Relaxed structures: Fe4Al3B2

In Fe4Al3B2, one Al atom in 12 (next to 2 Al, 4 B and 8 Fe) was replaced by Si, Zn or Sn. All runs used one cell of 36 atoms, in which the atoms and the lattice relaxed.

Fe4Al3B2 (P4/mmm), relaxed in r2SCAN+rVV10:
{"group": "P4/mmm", "cell": {"a": 7.995, "c": 2.767}, "sites": [["Al", "1b", 0, 0, 0.5], ["Al", "1d", 0.5, 0.5, 0.5], ["Al", "4o", 0.1561, 0.5, 0.5], ["B", "4k", 0.1969, 0.1969, 0.5], ["Fe", "4j", 0.3223, 0.3223, 0], ["Fe", "4l", 0, 0.2528, 0]]}

Si substituting for Al (next to 2 Al, 4 B and 8 Fe) in Fe4Al3B2 (P4/mmm), 1 in 12, relaxed in r2SCAN:
{"group": "P4/mmm", "cell": {"a": 8.0, "c": 5.533}, "sites": [["Al", "1b", 0, 0, 0.5], ["Al", "1c", 0.5, 0.5, 0], ["Al", "1d", 0.5, 0.5, 0.5], ["Al", "4n", 0.1562, 0.5, 0], ["Al", "4o", 0.1566, 0.5, 0.5], ["B", "4j", 0.1956, 0.1956, 0], ["B", "4k", 0.1965, 0.1965, 0.5], ["Fe", "8r", 0.3214, 0.3214, 0.2498], ["Fe", "8s", 0, 0.248, 0.2479], ["Si", "1a", 0, 0, 0]]}

Si substituting for Al (next to 2 Al, 4 B and 8 Fe) in Fe4Al3B2 (P4/mmm), 1 in 12, relaxed in PBEsol:
{"group": "P4/mmm", "cell": {"a": 7.996, "c": 5.519}, "sites": [["Al", "1b", 0, 0, 0.5], ["Al", "1c", 0.5, 0.5, 0], ["Al", "1d", 0.5, 0.5, 0.5], ["Al", "4n", 0.1555, 0.5, 0], ["Al", "4o", 0.1559, 0.5, 0.5], ["B", "4j", 0.195, 0.195, 0], ["B", "4k", 0.196, 0.196, 0.5], ["Fe", "8r", 0.3214, 0.3214, 0.2497], ["Fe", "8s", 0, 0.2495, 0.248], ["Si", "1a", 0, 0, 0]]}

Si substituting for Al (next to 2 Al, 4 B and 8 Fe) in Fe4Al3B2 (P4/mmm), 1 in 12, relaxed in r2SCAN+rVV10:
{"group": "P4/mmm", "cell": {"a": 7.986, "c": 5.524}, "sites": [["Al", "1b", 0, 0, 0.5], ["Al", "1c", 0.5, 0.5, 0], ["Al", "1d", 0.5, 0.5, 0.5], ["Al", "4n", 0.1561, 0.5, 0], ["Al", "4o", 0.1564, 0.5, 0.5], ["B", "4j", 0.1957, 0.1957, 0], ["B", "4k", 0.1966, 0.1966, 0.5], ["Fe", "8r", 0.3216, 0.3216, 0.2498], ["Fe", "8s", 0, 0.2483, 0.2479], ["Si", "1a", 0, 0, 0]]}

Zn substituting for Al (next to 2 Al, 4 B and 8 Fe) in Fe4Al3B2 (P4/mmm), 1 in 12, relaxed in r2SCAN:
{"group": "P4/mmm", "cell": {"a": 8.011, "c": 5.54}, "sites": [["Al", "1b", 0, 0, 0.5], ["Al", "1c", 0.5, 0.5, 0], ["Al", "1d", 0.5, 0.5, 0.5], ["Al", "4n", 0.1561, 0.5, 0], ["Al", "4o", 0.1555, 0.5, 0.5], ["B", "4j", 0.1965, 0.1965, 0], ["B", "4k", 0.1966, 0.1966, 0.5], ["Fe", "8r", 0.3223, 0.3223, 0.25], ["Fe", "8s", 0, 0.2562, 0.2511], ["Zn", "1a", 0, 0, 0]]}

Zn substituting for Al (next to 2 Al, 4 B and 8 Fe) in Fe4Al3B2 (P4/mmm), 1 in 12, relaxed in PBEsol:
{"group": "P4/mmm", "cell": {"a": 8.012, "c": 5.514}, "sites": [["Al", "1b", 0, 0, 0.5], ["Al", "1c", 0.5, 0.5, 0], ["Al", "1d", 0.5, 0.5, 0.5], ["Al", "4n", 0.1552, 0.5, 0], ["Al", "4o", 0.1547, 0.5, 0.5], ["B", "4j", 0.1955, 0.1955, 0], ["B", "4k", 0.1958, 0.1958, 0.5], ["Fe", "8r", 0.3222, 0.3222, 0.2499], ["Fe", "8s", 0, 0.2577, 0.251], ["Zn", "1a", 0, 0, 0]]}

Zn substituting for Al (next to 2 Al, 4 B and 8 Fe) in Fe4Al3B2 (P4/mmm), 1 in 12, relaxed in r2SCAN+rVV10:
{"group": "P4/mmm", "cell": {"a": 7.992, "c": 5.535}, "sites": [["Al", "1b", 0, 0, 0.5], ["Al", "1c", 0.5, 0.5, 0], ["Al", "1d", 0.5, 0.5, 0.5], ["Al", "4n", 0.1561, 0.5, 0], ["Al", "4o", 0.1556, 0.5, 0.5], ["B", "4j", 0.1966, 0.1966, 0], ["B", "4k", 0.1967, 0.1967, 0.5], ["Fe", "8r", 0.3224, 0.3224, 0.25], ["Fe", "8s", 0, 0.2564, 0.2511], ["Zn", "1a", 0, 0, 0]]}

Sn substituting for Al (next to 2 Al, 4 B and 8 Fe) in Fe4Al3B2 (P4/mmm), 1 in 12, relaxed in r2SCAN:
{"group": "P4/mmm", "cell": {"a": 8.077, "c": 5.557}, "sites": [["Al", "1b", 0, 0, 0.5], ["Al", "1c", 0.5, 0.5, 0], ["Al", "1d", 0.5, 0.5, 0.5], ["Al", "4n", 0.1566, 0.5, 0], ["Al", "4o", 0.1559, 0.5, 0.5], ["B", "4j", 0.2052, 0.2052, 0], ["B", "4k", 0.1976, 0.1976, 0.5], ["Fe", "8r", 0.3239, 0.3239, 0.2517], ["Fe", "8s", 0, 0.2606, 0.2537], ["Sn", "1a", 0, 0, 0]]}

Sn substituting for Al (next to 2 Al, 4 B and 8 Fe) in Fe4Al3B2 (P4/mmm), 1 in 12, relaxed in PBEsol:
{"group": "P4/mmm", "cell": {"a": 8.075, "c": 5.532}, "sites": [["Al", "1b", 0, 0, 0.5], ["Al", "1c", 0.5, 0.5, 0], ["Al", "1d", 0.5, 0.5, 0.5], ["Al", "4n", 0.1558, 0.5, 0], ["Al", "4o", 0.1552, 0.5, 0.5], ["B", "4j", 0.2044, 0.2044, 0], ["B", "4k", 0.1968, 0.1968, 0.5], ["Fe", "8r", 0.3239, 0.3239, 0.2519], ["Fe", "8s", 0, 0.2629, 0.2536], ["Sn", "1a", 0, 0, 0]]}

Sn substituting for Al (next to 2 Al, 4 B and 8 Fe) in Fe4Al3B2 (P4/mmm), 1 in 12, relaxed in r2SCAN+rVV10:
{"group": "P4/mmm", "cell": {"a": 8.061, "c": 5.549}, "sites": [["Al", "1b", 0, 0, 0.5], ["Al", "1c", 0.5, 0.5, 0], ["Al", "1d", 0.5, 0.5, 0.5], ["Al", "4n", 0.1565, 0.5, 0], ["Al", "4o", 0.1559, 0.5, 0.5], ["B", "4j", 0.2052, 0.2052, 0], ["B", "4k", 0.1976, 0.1976, 0.5], ["Fe", "8r", 0.324, 0.324, 0.2517], ["Fe", "8s", 0, 0.2605, 0.2537], ["Sn", "1a", 0, 0, 0]]}
